Relaxed structures from a DFT study of HCl adsorbed on Si(110), with one H on each top Si atom

They can include metastable forms and reference structures, such as a clean host or a free molecule. Learned potentials proposed many of the starting structures, and made any amorphous part.

A slab (ClH25Si60), relaxed in r2SCAN+rVV10 with the first 24 atoms held:
86
Lattice="11.531 0 0 0 10.8715 0 0 0 27" pbc="T T F"
H 0 0.874 5
H 3.844 0.874 5
H 7.687 0.874 5
H 1.922 3.203 5
H 5.766 3.203 5
H 9.609 3.203 5
H 0 6.309 5
H 3.844 6.309 5
H 7.687 6.309 5
H 1.922 8.639 5
H 5.766 8.639 5
H 9.609 8.639 5
Si 0 0 6.214
Si 3.844 0 6.214
Si 7.687 0 6.214
Si 1.922 4.077 6.214
Si 5.766 4.077 6.214
Si 9.609 4.077 6.214
Si 0 5.436 6.214
Si 3.844 5.436 6.214
Si 7.687 5.436 6.214
Si 1.922 9.513 6.214
Si 5.766 9.513 6.214
Si 9.609 9.513 6.214
Si 0 1.36 8.127
Si 3.844 1.359 8.128
Si 7.687 1.359 8.129
Si 1.922 2.718 8.129
Si 5.765 2.718 8.129
Si 9.609 2.718 8.129
Si 0 6.795 8.129
Si 3.844 6.795 8.129
Si 7.687 6.795 8.129
Si 1.922 8.153 8.128
Si 5.766 8.154 8.129
Si 9.609 8.153 8.128
Si 3.844 -0.001 10.045
Si 7.687 -0.001 10.048
Si 1.922 4.078 10.048
Si 5.765 4.077 10.049
Si 9.609 4.078 10.048
Si 0.001 5.437 10.049
Si 3.843 5.437 10.049
Si 7.686 5.436 10.048
Si 1.923 9.512 10.047
Si 5.765 9.511 10.049
Si 9.608 9.512 10.048
Si 0 10.869 10.042
Si 0 1.364 11.956
Si 3.845 1.356 11.965
Si 7.686 1.358 11.968
Si 1.925 2.718 11.967
Si 5.765 2.718 11.968
Si 9.607 2.719 11.967
Si 0.002 6.795 11.97
Si 3.842 6.795 11.971
Si 7.686 6.793 11.969
Si 1.922 8.158 11.971
Si 5.764 8.154 11.97
Si 9.608 8.151 11.967
Si 1.921 4.081 13.88
Si 5.765 4.083 13.881
Si 9.609 4.085 13.879
Si 0.001 5.426 13.881
Si 3.843 5.425 13.882
Si 7.686 5.426 13.88
Si 1.928 9.523 13.887
Si 5.764 9.521 13.881
Si 9.602 9.517 13.878
Si 3.848 10.87 13.882
Si 7.685 10.865 13.88
Si 11.527 10.854 13.853
H 3.855 0.885 15.084
H 7.69 0.866 15.093
H 11.501 0.884 15.055
H 1.92 3.203 15.092
H 5.765 3.208 15.093
H 9.611 3.209 15.091
H 0.001 6.299 15.094
H 3.841 6.299 15.095
H 7.688 6.301 15.092
H 1.913 8.645 15.095
H 5.765 8.647 15.094
H 9.616 8.649 15.095
H 1.077 0.621 16.528
Cl 1.805 0.319 17.545

A slab (ClH25Si60), relaxed in r2SCAN+rVV10 with the first 24 atoms held:
86
Lattice="11.531 0 0 0 10.8715 0 0 0 27" pbc="T T F"
H 0 0.874 5
H 3.844 0.874 5
H 7.687 0.874 5
H 1.922 3.203 5
H 5.766 3.203 5
H 9.609 3.203 5
H 0 6.309 5
H 3.844 6.309 5
H 7.687 6.309 5
H 1.922 8.639 5
H 5.766 8.639 5
H 9.609 8.639 5
Si 0 0 6.214
Si 3.844 0 6.214
Si 7.687 0 6.214
Si 1.922 4.077 6.214
Si 5.766 4.077 6.214
Si 9.609 4.077 6.214
Si 0 5.436 6.214
Si 3.844 5.436 6.214
Si 7.687 5.436 6.214
Si 1.922 9.513 6.214
Si 5.766 9.513 6.214
Si 9.609 9.513 6.214
Si 0 1.359 8.129
Si 3.844 1.359 8.129
Si 7.688 1.359 8.129
Si 1.922 2.717 8.129
Si 5.766 2.718 8.129
Si 9.609 2.718 8.129
Si 0 6.795 8.128
Si 3.844 6.796 8.127
Si 7.688 6.795 8.129
Si 1.922 8.154 8.129
Si 5.766 8.155 8.129
Si 9.609 8.155 8.129
Si 0 0.002 10.05
Si 3.843 0.002 10.049
Si 7.688 0.001 10.048
Si 1.921 4.077 10.048
Si 5.766 4.076 10.048
Si 9.61 4.076 10.049
Si 0 5.436 10.045
Si 3.844 5.434 10.043
Si 7.688 5.435 10.048
Si 1.921 9.514 10.048
Si 5.766 9.515 10.048
Si 9.61 9.514 10.049
Si 0.002 1.359 11.972
Si 3.842 1.359 11.971
Si 7.689 1.358 11.969
Si 1.922 2.722 11.971
Si 5.766 2.715 11.967
Si 9.611 2.719 11.971
Si -0.001 6.792 11.965
Si 3.843 6.8 11.955
Si 7.688 6.795 11.968
Si 1.918 8.155 11.967
Si 5.768 8.155 11.967
Si 9.61 8.154 11.968
Si 1.915 4.088 13.887
Si 5.772 4.082 13.879
Si 9.611 4.087 13.883
Si 3.847 5.418 13.852
Si 7.689 5.43 13.88
Si 11.527 5.436 13.883
Si 1.922 9.517 13.881
Si 5.765 9.521 13.879
Si 9.61 9.519 13.881
Si 0.001 10.861 13.883
Si 3.843 10.862 13.881
Si 7.688 10.862 13.88
H 0.002 0.864 15.095
H 3.842 0.863 15.094
H 7.687 0.865 15.092
H 1.929 3.213 15.097
H 5.758 3.214 15.095
H 9.61 3.213 15.096
H 3.875 6.322 15.053
H 7.683 6.303 15.093
H 11.525 6.322 15.085
H 1.923 8.638 15.092
H 5.765 8.644 15.091
H 9.608 8.645 15.093
H 2.816 6.051 16.509
Cl 2.102 5.804 17.551

A slab (ClH25Si60), relaxed in r2SCAN+rVV10 with the first 24 atoms held:
86
Lattice="11.531 0 0 0 10.8715 0 0 0 27" pbc="T T F"
H 0 0.874 5
H 3.844 0.874 5
H 7.687 0.874 5
H 1.922 3.203 5
H 5.766 3.203 5
H 9.609 3.203 5
H 0 6.309 5
H 3.844 6.309 5
H 7.687 6.309 5
H 1.922 8.639 5
H 5.766 8.639 5
H 9.609 8.639 5
Si 0 0 6.214
Si 3.844 0 6.214
Si 7.687 0 6.214
Si 1.922 4.077 6.214
Si 5.766 4.077 6.214
Si 9.609 4.077 6.214
Si 0 5.436 6.214
Si 3.844 5.436 6.214
Si 7.687 5.436 6.214
Si 1.922 9.513 6.214
Si 5.766 9.513 6.214
Si 9.609 9.513 6.214
Si 0 1.359 8.128
Si 3.844 1.359 8.129
Si 7.687 1.359 8.129
Si 1.922 2.717 8.128
Si 5.766 2.718 8.13
Si 9.609 2.717 8.128
Si 0 6.795 8.129
Si 3.844 6.795 8.127
Si 7.688 6.795 8.127
Si 1.922 8.154 8.129
Si 5.766 8.154 8.128
Si 9.609 8.154 8.129
Si 0 0.001 10.047
Si 1.922 4.075 10.048
Si 9.61 4.075 10.048
Si 0 5.435 10.048
Si 3.844 5.434 10.043
Si 7.688 5.434 10.043
Si 1.922 9.514 10.048
Si 5.766 9.514 10.047
Si 9.609 9.514 10.048
Si 3.845 0.002 10.05
Si 7.687 0.002 10.05
Si 5.766 4.076 10.05
Si 0 1.357 11.968
Si 3.847 1.362 11.971
Si 7.685 1.362 11.971
Si 1.921 2.717 11.969
Si 5.766 2.728 11.98
Si 9.61 2.717 11.969
Si 0 6.793 11.967
Si 3.841 6.792 11.961
Si 7.69 6.792 11.961
Si 5.766 8.147 11.961
Si 1.921 8.154 11.966
Si 9.61 8.154 11.966
Si 1.921 4.085 13.879
Si 5.766 4.099 13.896
Si 9.611 4.085 13.879
Si 0 5.428 13.88
Si 3.837 5.433 13.874
Si 7.694 5.433 13.875
Si 1.921 9.517 13.879
Si 5.766 9.522 13.866
Si 9.61 9.517 13.879
Si 0 10.861 13.879
Si 3.841 10.862 13.881
Si 7.69 10.862 13.881
H 0 0.863 15.092
H 3.85 0.859 15.097
H 7.681 0.859 15.097
H 1.925 3.212 15.092
H 5.766 3.223 15.106
H 9.607 3.212 15.092
H 0 6.303 15.092
H 3.812 6.326 15.072
H 7.72 6.326 15.072
H 1.923 8.643 15.092
H 5.766 8.645 15.083
H 9.608 8.643 15.092
H 5.765 7.144 16.543
Cl 5.766 6.336 17.54

A slab (ClH25Si60), relaxed in r2SCAN+rVV10 with the first 24 atoms held:
86
Lattice="11.531 0 0 0 10.8715 0 0 0 27" pbc="T T F"
H 0 0.874 5
H 3.844 0.874 5
H 7.687 0.874 5
H 1.922 3.203 5
H 5.766 3.203 5
H 9.609 3.203 5
H 0 6.309 5
H 3.844 6.309 5
H 7.687 6.309 5
H 1.922 8.639 5
H 5.766 8.639 5
H 9.609 8.639 5
Si 0 0 6.214
Si 3.844 0 6.214
Si 7.687 0 6.214
Si 1.922 4.077 6.214
Si 5.766 4.077 6.214
Si 9.609 4.077 6.214
Si 0 5.436 6.214
Si 3.844 5.436 6.214
Si 7.687 5.436 6.214
Si 1.922 9.513 6.214
Si 5.766 9.513 6.214
Si 9.609 9.513 6.214
Si 0 1.359 8.129
Si 3.844 1.36 8.128
Si 7.688 1.359 8.129
Si 1.921 2.718 8.127
Si 5.766 2.718 8.127
Si 9.609 2.718 8.129
Si 0 6.796 8.128
Si 3.844 6.796 8.128
Si 7.688 6.795 8.129
Si 1.922 8.154 8.129
Si 5.766 8.154 8.129
Si 9.609 8.154 8.129
Si 0 0 10.048
Si 7.688 0 10.048
Si 1.921 4.079 10.043
Si 5.766 4.079 10.043
Si 9.609 4.078 10.047
Si 0 5.438 10.048
Si 3.844 5.436 10.047
Si 7.688 5.438 10.048
Si 1.922 9.511 10.049
Si 5.766 9.512 10.049
Si 9.609 9.512 10.048
Si 3.844 10.87 10.047
Si -0.001 1.36 11.966
Si 3.844 1.363 11.963
Si 7.688 1.36 11.967
Si 1.921 2.72 11.96
Si 5.767 2.72 11.96
Si 9.609 2.72 11.967
Si 0 6.796 11.969
Si 3.844 6.79 11.97
Si 7.688 6.796 11.969
Si 1.923 8.154 11.971
Si 5.764 8.154 11.971
Si 9.609 8.156 11.969
Si 1.918 4.085 13.869
Si 5.769 4.085 13.87
Si 9.609 4.085 13.88
Si 3.844 5.426 13.887
Si 7.689 5.429 13.881
Si 11.529 5.429 13.881
Si 1.921 9.525 13.88
Si 5.766 9.525 13.88
Si 9.609 9.525 13.879
Si 0 10.867 13.879
Si 3.844 10.867 13.873
Si 7.687 10.867 13.879
H 0.001 0.871 15.091
H 3.843 0.875 15.085
H 7.686 0.871 15.091
H 1.901 3.191 15.069
H 5.787 3.191 15.069
H 9.61 3.21 15.092
H 0.004 6.301 15.094
H 3.844 6.309 15.091
H 7.683 6.301 15.094
H 1.925 8.653 15.094
H 5.762 8.653 15.094
H 9.609 8.651 15.092
H 3.835 2.953 16.518
Cl 3.84 3.591 17.63
